Relaxed structures from a DFT study of an interstitial N2 molecule in amorphous In-Ga-Zn oxide (In:Ga:Zn = 4:1:1)

They can include metastable forms and reference structures, such as a clean host or a free molecule. Learned potentials proposed many of the starting structures, and made any amorphous part.

A periodic cell (Ga12In48N2O102Zn12), relaxed in r2SCAN:
176
Lattice="13.239 0 0 0 13.239 0 0 0 13.239" pbc="T T T"
O 6.965 5.44 0.25
O 10.654 10.95 0.32
O 11.125 5.054 0.508
O 8.962 7.437 0.46
O 5.858 8.086 0.624
O 3.968 0.002 0.733
O 1.715 1.966 0.693
O 3.474 10.005 0.719
In 0.716 3.898 0.803
O 6.878 11.519 0.81
O 11.774 8.335 0.977
In 5.244 4.545 1.13
O 0.453 6.016 1.134
Ga 11.889 6.557 1.101
In 3.738 7.895 1.052
O 8.974 13.229 1.135
Zn 8.75 1.954 1.168
In 4.812 11.42 1.2
In 13.059 0.908 1.4
In 0.174 9.531 1.53
In 7.389 7.033 1.83
O 7.007 2.675 1.911
O 3.624 5.812 1.867
O 4.395 2.808 2.111
In 2.92 1.028 2.216
O 12.604 2.839 2.193
O 8.969 5.242 2.167
In 10.748 11.644 2.238
Ga 7.772 12.279 2.241
O 1.609 8.307 2.329
O 1.248 12.982 2.399
In 10.829 4.186 2.507
O 11.634 0.144 2.732
O 9.514 2.549 2.908
O 6.198 5.496 2.904
Ga 5.862 1.724 3.007
O 11.716 6.103 3.008
O 12.456 10.657 2.975
O 8.964 11.129 3.042
O 4.201 8.229 3.092
Zn 3.087 3.759 3.198
O 1.281 4.453 3.165
In 0.892 6.484 3.229
O 4.971 11.005 3.203
In 7.763 4.065 3.383
O 7.402 8.478 3.373
O 6.923 0.033 3.55
O 4.473 0.566 3.629
In 4.427 6.24 3.894
O 2.271 2.068 4.062
In 0.286 12.405 4.142
In 10.845 1.502 4.154
In 2.524 8.957 4.182
In 0.245 3.025 4.296
In 5.613 9.198 4.277
Ga 11.285 7.13 4.472
In 8.57 9.733 4.54
Ga 5.566 12.17 4.478
O 6.66 2.471 4.606
O 11.339 3.637 4.616
O 13.041 7.752 4.55
O 10.482 8.802 4.645
O 3.998 4.363 4.778
O 2.409 6.844 4.794
O 1.262 10.453 4.807
O 12.79 1.138 4.921
In 12.489 9.718 5.043
Ga 3.32 0.8 5.134
O 8.298 5.118 5.095
O 6.728 10.79 5.213
O 9.655 0.261 5.267
O 5.451 7.3 5.399
O 3.864 9.693 5.626
O 12.146 11.681 5.626
O 1.837 13.005 5.574
In 7.88 1.144 5.725
Zn 5.39 3.4 5.697
O 4.412 12.577 5.905
Zn 2.801 3.511 6.23
In 9.956 4.565 6.216
O 10.785 6.557 6.165
Zn 2.635 11.179 6.251
O 4.079 1.995 6.396
O 0.891 3.073 6.418
In 7.041 6.233 6.377
O 9.183 10.547 6.43
Ga 2.146 6.454 6.606
O 7.961 8.113 6.634
In 10.47 12.188 6.725
In 0.577 0.899 6.837
O 8.839 2.688 6.856
O 0.419 5.846 6.916
Zn 4.558 8.351 6.978
In 9.942 8.597 7.032
O 6.077 4.378 7.137
O 12.109 8.967 7.084
Zn 7.243 10.987 7.145
O 6.961 13.092 7.086
O 3.028 5.028 7.327
Zn 12.338 7.068 7.414
O 11.423 3.85 7.571
Ga 13.23 4.199 7.634
O 2.698 7.894 7.582
In 4.946 0.495 7.663
O 12.006 0.676 7.774
O 1.53 11.281 7.886
O 8.69 5.317 7.972
O 5.722 6.922 8.043
O 5.745 9.697 7.99
In 10.444 2.134 8.214
O 9.608 0.15 8.341
O 2.04 1 8.316
In 7.508 3.572 8.506
In 13.067 10.307 8.501
O 11.035 11.003 8.538
In 4.622 5.221 8.611
In 7.11 8.267 8.781
O 6.249 1.721 8.898
O 9.202 8.354 9.102
O 7.747 11.152 9.11
O 4.253 12.45 9.095
In 7.751 0.13 9.243
O 11.59 6.838 9.203
O 0.52 3.918 9.352
Zn 1.919 2.54 9.489
In 2.059 12.504 9.543
In 9.739 6.001 9.629
In 11.385 12.904 9.558
O 8.914 2.482 9.711
In 2.455 7.954 9.65
O 0.48 8.69 9.73
In 4.989 10.614 9.659
O 3.492 3.562 9.934
O 6.125 4.43 9.936
In 9.512 10.289 9.986
O 3.448 6.253 10.115
O 3.18 9.762 10.184
O 13.134 11.846 10.153
Zn 5.171 2.627 10.336
O 11.362 1.607 10.521
Ga 12.266 7.918 10.549
O 10.804 4.417 10.595
O 6.373 7.946 10.774
O 1.309 1.341 10.941
In 12.801 4.67 11.059
O 10.29 12.004 11.112
Ga 10.009 2.858 11.181
O 8.493 5.815 11.233
O 11.189 9.273 11.215
Ga 3.186 4.836 11.278
O 7.475 13.14 11.285
O 4.511 1.17 11.374
In 6.385 5.909 11.492
O 2.509 12.12 11.528
Ga 12.872 1.525 11.633
Zn 5.581 12.884 11.593
O 5.423 10.929 11.683
O 12.743 6.663 11.785
O 8.495 10.02 11.985
In 12.202 11.347 12.052
N 6.702 2.711 12.205
O 1.585 4.811 12.168
In 2.493 10.143 12.152
In 2.767 0.76 12.368
O 4.643 4.889 12.364
In 6.575 9.295 12.378
O 12.698 3.12 12.496
O 2.59 7.958 12.457
In 8.707 12.094 12.589
Zn 1.233 6.736 12.71
O 12.553 0.119 12.805
N 6.659 1.821 12.843
O 9.342 3.014 12.864
O 0.511 10.291 12.922
In 10.09 8.97 13.052
In 9.085 5.216 13.181

A periodic cell (Ga12In48N2O102Zn12), relaxed in HSE06:
176
Lattice="13.239 0 0 0 13.239 0 0 0 13.239" pbc="T T T"
O 6.969 5.453 0.26
O 10.67 10.934 0.321
O 11.117 5.049 0.528
O 8.992 7.433 0.483
O 5.881 8.121 0.623
O 1.714 1.96 0.694
O 3.53 10.018 0.68
O 3.916 13.226 0.743
In 0.712 3.883 0.794
O 6.838 11.594 0.798
O 11.787 8.314 0.946
In 5.232 4.589 1.134
Ga 11.88 6.543 1.133
In 3.769 7.922 1.06
O 8.983 13.226 1.107
Zn 8.777 1.956 1.166
O 0.441 5.991 1.154
In 4.802 11.445 1.24
In 13.072 0.904 1.425
In 0.155 9.517 1.528
In 7.394 7.059 1.819
O 7.031 2.658 1.935
O 3.647 5.851 1.876
O 4.408 2.845 2.11
In 2.917 1.057 2.213
O 12.625 2.842 2.194
O 8.977 5.231 2.177
In 10.759 11.645 2.225
Ga 7.773 12.306 2.218
O 1.583 8.324 2.362
O 1.252 13.008 2.44
In 10.833 4.182 2.52
O 11.624 0.145 2.72
O 9.54 2.546 2.904
O 6.21 5.523 2.895
Ga 5.864 1.736 3.017
O 11.697 6.103 3.019
O 12.451 10.652 2.964
O 8.966 11.149 3.012
O 4.19 8.246 3.104
Zn 3.093 3.767 3.221
O 1.286 4.471 3.207
In 0.892 6.493 3.238
O 4.979 11.006 3.217
In 7.755 4.077 3.374
O 7.403 8.493 3.37
O 6.921 0.028 3.547
O 4.468 0.587 3.606
In 4.435 6.254 3.894
In 10.855 1.497 4.145
O 2.279 2.077 4.07
In 2.517 8.955 4.201
In 0.298 12.397 4.161
In 0.244 3.032 4.29
In 5.615 9.199 4.277
Ga 11.271 7.136 4.473
In 8.581 9.758 4.503
Ga 5.593 12.166 4.479
O 6.663 2.47 4.616
O 11.343 3.627 4.612
O 13.025 7.748 4.554
O 10.471 8.803 4.622
O 4.02 4.383 4.782
O 2.405 6.852 4.8
O 1.246 10.444 4.815
O 12.799 1.142 4.904
In 12.471 9.716 5.033
Ga 3.325 0.796 5.125
O 8.278 5.096 5.108
O 6.737 10.773 5.209
O 9.668 0.289 5.284
O 5.461 7.305 5.392
O 3.858 9.697 5.627
O 12.125 11.678 5.599
O 1.837 13.014 5.594
In 7.893 1.161 5.723
Zn 5.392 3.398 5.71
O 4.43 12.591 5.874
Zn 2.803 3.507 6.226
In 9.942 4.567 6.218
O 10.764 6.555 6.154
Zn 2.607 11.172 6.261
O 4.075 1.983 6.401
O 0.882 3.091 6.407
In 7.031 6.228 6.38
O 9.193 10.542 6.399
Ga 2.151 6.444 6.606
O 7.953 8.084 6.668
In 10.467 12.187 6.718
In 0.558 0.932 6.821
O 8.835 2.692 6.858
O 0.425 5.863 6.96
Zn 4.571 8.358 6.976
In 9.915 8.603 7.036
O 12.071 8.975 7.071
Zn 7.263 10.979 7.146
O 6.974 13.101 7.057
O 6.08 4.379 7.151
O 3.043 5.023 7.322
Zn 12.31 7.073 7.403
In 4.979 0.476 7.63
O 11.418 3.844 7.552
Ga 13.222 4.204 7.632
O 2.712 7.883 7.571
O 12.001 0.688 7.77
O 1.514 11.24 7.909
O 8.694 5.298 7.99
O 5.716 6.915 8.042
O 5.757 9.697 8.031
In 10.439 2.136 8.192
O 9.617 0.161 8.333
O 1.952 1.008 8.337
In 7.503 3.566 8.51
In 13.039 10.302 8.499
O 11.036 11.022 8.528
In 4.618 5.227 8.621
In 7.101 8.248 8.792
O 6.26 1.692 8.886
O 4.185 12.435 8.998
O 9.178 8.4 9.096
O 7.798 11.193 9.086
In 7.77 0.124 9.238
O 11.537 6.86 9.189
O 0.507 3.918 9.347
Zn 1.897 2.541 9.52
In 2.015 12.514 9.523
In 9.748 5.949 9.638
In 2.421 7.939 9.61
In 4.904 10.633 9.631
In 11.38 12.912 9.552
O 8.937 2.501 9.692
O 0.455 8.672 9.691
O 6.115 4.414 9.931
O 3.486 3.549 9.958
In 9.515 10.298 9.984
O 3.396 6.241 10.101
O 3.187 9.687 10.229
O 13.111 11.848 10.155
Zn 5.144 2.576 10.303
Ga 12.252 7.904 10.535
O 11.364 1.581 10.553
O 10.836 4.396 10.583
O 6.412 7.889 10.783
O 1.311 1.334 10.979
In 12.821 4.655 11.059
O 10.308 11.986 11.112
Ga 10.021 2.854 11.176
O 8.521 5.779 11.247
O 11.185 9.253 11.217
Ga 3.196 4.837 11.288
O 7.528 13.172 11.284
O 4.529 1.115 11.374
In 6.419 5.869 11.491
O 2.507 12.089 11.484
O 5.478 10.92 11.6
Zn 5.653 12.869 11.626
Ga 12.871 1.512 11.661
O 12.785 6.642 11.732
O 8.492 10.026 12.002
In 12.209 11.356 12.059
N 6.728 2.759 12.236
O 1.603 4.794 12.189
In 2.478 10.127 12.163
In 6.565 9.285 12.333
In 2.778 0.714 12.354
O 4.656 4.916 12.364
O 12.707 3.122 12.492
O 2.569 7.965 12.539
In 8.727 12.095 12.575
Zn 1.233 6.712 12.731
O 12.566 0.114 12.837
N 6.58 1.871 12.85
O 9.345 3.018 12.853
O 0.512 10.314 12.945
In 10.094 8.966 13.044
In 9.087 5.207 13.205
